Relaxed crystal structures

Pb4Zr3TiO12 (I4mm), relaxed in r2SCAN+rVV10:
{"group": "I4mm", "cell": {"a": 8.13, "c": 8.485}, "sites": [["Pb", "8c", 0.2392, 0.2392, 0], ["Zr", "2a", 0, 0, 0.2876], ["Zr", "4b", 0, 0.5, 0.2823], ["Ti", "2a", 0, 0, 0.7733], ["O", "2a", 0, 0, 0.0548], ["O", "2a", 0, 0, 0.5666], ["O", "4b", 0, 0.5, 0.0499], ["O", "8d", 0.2407, 0, 0.8178], ["O", "8d", 0.2509, 0, 0.3251]]}

TlGa3(BO3)4 (R32), relaxed in r2SCAN+rVV10:
{"group": "R32", "cell": {"a": 9.453, "c": 7.345}, "sites": [["Tl", "3a", 0, 0, 0], ["Ga", "9d", 0.5522, 0, 0], ["B", "3b", 0, 0, 0.5], ["B", "9e", 0.4488, 0, 0.5], ["O", "9e", 0.8545, 0, 0.5], ["O", "9e", 0.5929, 0, 0.5], ["O", "18f", 0.4529, 0.1472, 0.5146]]}

TlIn3(BO3)4 (R-3c), relaxed in r2SCAN+rVV10:
{"group": "R-3c", "cell": {"a": 9.733, "c": 15.578}, "sites": [["Tl", "6b", 0, 0, 0], ["In", "18d", 0.5, 0, 0], ["B", "6a", 0, 0, 0.25], ["B", "18e", 0.5002, 0, 0.25], ["O", "18e", 0.8582, 0, 0.25], ["O", "18e", 0.359, 0, 0.25], ["O", "36f", 0.86, 0.5025, 0.2466]]}

TlGa3(BO3)4 (R-3c), relaxed in r2SCAN+rVV10:
{"group": "R-3c", "cell": {"a": 9.315, "c": 14.735}, "sites": [["Tl", "6b", 0, 0, 0], ["Ga", "18d", 0.5, 0, 0], ["B", "6a", 0, 0, 0.25], ["B", "18e", 0.5044, 0, 0.25], ["O", "18e", 0.851, 0, 0.25], ["O", "18e", 0.3569, 0, 0.25], ["O", "36f", 0.8561, 0.5093, 0.2397]]}

TlGa3(BO3)4 (P21/c), relaxed in r2SCAN+rVV10:
{"group": "P2_1/c", "cell": {"a": 5.579, "b": 9.313, "c": 7.298, "beta": 103.86}, "sites": [["Tl", "2a", 0, 0, 0], ["Ga", "2c", 0, 0, 0.5], ["Ga", "4e", 0.4959, 0.2573, -0.0018], ["B", "4e", 0.5115, 0.997, 0.2515], ["B", "4e", -0.0086, 0.2531, 0.7542], ["O", "4e", 0.4854, 0.1443, 0.2476], ["O", "4e", 0.6558, 0.9271, 0.4069], ["O", "4e", 0.3818, 0.9146, 0.1042], ["O", "4e", -0.0285, 0.3991, 0.7676], ["O", "4e", 0.1628, 0.1851, 0.8918], ["O", "4e", 0.845, 0.1775, 0.6062]]}

TlGa3(BO3)4 (P2/c), relaxed in r2SCAN+rVV10:
{"group": "P2/c", "cell": {"a": 5.574, "b": 9.369, "c": 7.244, "beta": 103.31}, "sites": [["Tl", "2a", 0, 0, 0], ["Ga", "2c", 0, 0.5, 0], ["Ga", "4g", 0.4989, 0.2558, -0.0018], ["B", "2f", 0.5, -0.0039, 0.25], ["B", "2f", 0.5, 0.4967, 0.25], ["B", "2e", 0, 0.7351, 0.25], ["B", "2e", 0, 0.2653, 0.25], ["O", "2f", 0.5, 0.1445, 0.25], ["O", "2f", 0.5, 0.6432, 0.25], ["O", "2e", 0, 0.5883, 0.25], ["O", "2e", 0, 0.1203, 0.25], ["O", "4g", 0.3764, 0.9184, 0.0963], ["O", "4g", 0.3513, 0.4222, 0.1016], ["O", "4g", 0.1654, 0.1911, 0.8851], ["O", "4g", 0.1491, 0.6673, 0.9038]]}

TlAl3(BO3)4 (R32), relaxed in r2SCAN+rVV10:
{"group": "R32", "cell": {"a": 9.293, "c": 7.137}, "sites": [["Tl", "3a", 0, 0, 0], ["Al", "9d", 0.5571, 0, 0], ["B", "3b", 0, 0, 0.5], ["B", "9e", 0.4453, 0, 0.5], ["O", "9e", 0.8515, 0, 0.5], ["O", "9e", 0.5923, 0, 0.5], ["O", "18f", 0.4482, 0.1484, 0.5194]]}

InGa3(BO3)4 (R32), relaxed in r2SCAN+rVV10:
{"group": "R32", "cell": {"a": 9.397, "c": 7.31}, "sites": [["In", "3a", 0, 0, 0], ["Ga", "9d", 0.5506, 0, 0], ["B", "3b", 0, 0, 0.5], ["B", "9e", 0.4497, 0, 0.5], ["O", "9e", 0.8543, 0, 0.5], ["O", "9e", 0.5941, 0, 0.5], ["O", "18f", 0.4571, 0.1501, 0.5114]]}

TlSc3(BO3)4 (R32), relaxed in r2SCAN+rVV10:
{"group": "R32", "cell": {"a": 9.755, "c": 7.792}, "sites": [["Tl", "3a", 0, 0, 0], ["Sc", "9d", 0.5457, 0, 0], ["B", "3b", 0, 0, 0.5], ["B", "9e", 0.4571, 0, 0.5], ["O", "9e", 0.8596, 0, 0.5], ["O", "9e", 0.5963, 0, 0.5], ["O", "18f", 0.4599, 0.1429, 0.5077]]}

InGa3(BO3)4 (R-3), relaxed in r2SCAN+rVV10:
{"group": "R-3", "cell": {"a": 4.627, "c": 28.995}, "sites": [["In", "3a", 0, 0, 0], ["Ga", "3b", 0, 0, 0.5], ["Ga", "6c", 0, 0, 0.2468], ["B", "6c", 0, 0, 0.1265], ["B", "6c", 0, 0, 0.3799], ["O", "18f", 0.701, -0.0013, 0.1264], ["O", "18f", 0.2852, 0.979, 0.3789]]}

InGa3(BO3)4 (P21/c), relaxed in r2SCAN+rVV10:
{"group": "P2_1/c", "cell": {"a": 5.518, "b": 9.263, "c": 7.218, "beta": 103.3}, "sites": [["In", "2a", 0, 0, 0], ["Ga", "2c", 0, 0, 0.5], ["Ga", "4e", 0.4981, 0.2546, 0.9994], ["B", "4e", 0.5088, 0.9979, 0.251], ["B", "4e", 0.9965, 0.2523, 0.7536], ["O", "4e", 0.4923, 0.1466, 0.2482], ["O", "4e", 0.6543, 0.9264, 0.4051], ["O", "4e", 0.3709, 0.9181, 0.103], ["O", "4e", 0.9839, 0.4, 0.7621], ["O", "4e", 0.1601, 0.1817, 0.8956], ["O", "4e", 0.8482, 0.177, 0.6044]]}

InGa3(BO3)4 (C2/c), relaxed in r2SCAN+rVV10:
{"group": "C2/c", "cell": {"a": 7.303, "b": 9.385, "c": 11.143, "beta": 103.18}, "sites": [["In", "4e", 0, 0.0262, 0.25], ["Ga", "4e", 0, 0.5782, 0.25], ["Ga", "8f", 0.0517, 0.755, 0.026], ["B", "8f", 0.2476, 0.0255, -0.0006], ["B", "8f", 0.6963, 0.8005, 0.2242], ["O", "8f", 0.2585, 0.8806, 0.0062], ["O", "8f", 0.3888, 0.1071, 0.0674], ["O", "8f", 0.4118, 0.4148, 0.0756], ["O", "8f", 0.8429, 0.7287, 0.2967], ["O", "8f", 0.5614, 0.719, 0.1471], ["O", "8f", 0.6949, 0.9467, 0.2331]]}

TlAl3(BO3)4 (C2/c), relaxed in r2SCAN+rVV10:
{"group": "C2/c", "cell": {"a": 7.183, "b": 9.289, "c": 10.914, "beta": 102.31}, "sites": [["Tl", "4e", 0, 0.0289, 0.25], ["Al", "4e", 0, 0.5878, 0.25], ["Al", "8f", 0.0575, 0.7527, 0.0287], ["B", "8f", 0.2519, 0.027, 0.0034], ["B", "8f", 0.6938, 0.8074, 0.2227], ["O", "8f", 0.2556, 0.8795, 0.0042], ["O", "8f", 0.3994, 0.1062, 0.0715], ["O", "8f", 0.4067, 0.4057, 0.068], ["O", "8f", 0.842, 0.7338, 0.296], ["O", "8f", 0.5595, 0.7304, 0.14], ["O", "8f", 0.6854, 0.9539, 0.2351]]}
